Relaxed structures from a DFT study of the aqueous cleavage of the Si-O bond of Si(OH)2F-OSiH3 (a cluster model of SiO2) by acid hydrolysis with H3O⁺; no further explicit waters

They can include metastable forms and fragments. Learned potentials proposed many of the starting structures.

The reactants' complex (1 F, 8 H, 4 O and 2 Si atoms, charge +1, singlet), relaxed in B3LYP-D4 in a continuum of water:
15
pbc="F F F"
O -0.511 0.613 1.394
Si 0.059 -0.927 1.25
O -0.936 -2.029 1.883
F 1.378 -1.053 2.144
O 0.433 -1.133 -0.281
Si 0.651 -0.933 -1.907
O -0.241 2.563 -0.184
H -0.912 0.917 2.226
H -1.807 -2.204 1.495
H 0.099 -2.119 -2.597
H 2.101 -0.805 -2.172
H -0.061 0.294 -2.334
H 0.712 2.741 -0.317
H -0.62 2.331 -1.056
H -0.345 1.746 0.457

The products' complex (1 F, 8 H, 4 O and 2 Si atoms, charge +1, singlet), relaxed in B3LYP-D4 in a continuum of water:
15
pbc="F F F"
O -3.015 -0.625 0.491
Si -1.695 0.249 0.801
O -0.401 -0.63 1.313
F -2.156 1.214 1.988
O 1.836 -0.354 0.242
Si 1.98 0.115 -1.437
O -1.035 1.071 -0.418
H -3.023 -1.29 -0.215
H -0.464 -1.295 2.019
H 3.338 -0.326 -1.794
H 1.814 1.575 -1.52
H 0.908 -0.651 -2.086
H -1.553 1.637 -1.01
H 2.551 -0.203 0.891
H 0.916 -0.486 0.735

An intermediate (1 F, 8 H, 4 O and 2 Si atoms, charge +1, singlet), relaxed in B3LYP-D4 in a continuum of water:
15
pbc="F F F"
O -0.098 0.23 -1.332
Si 0.8 -0.017 0.001
O 1.147 1.088 1.142
F 1.418 -1.489 0.211
O -0.788 -0.576 0.821
Si -2.408 -0.408 0.208
O 2.374 0.541 -0.875
H 0.249 0.733 -2.084
H 0.521 1.231 1.868
H -2.613 1.018 -0.085
H -2.551 -1.28 -0.969
H -3.225 -0.872 1.345
H -0.691 -1.046 1.672
H 2.745 -0.002 -1.596
H 3.12 0.848 -0.326
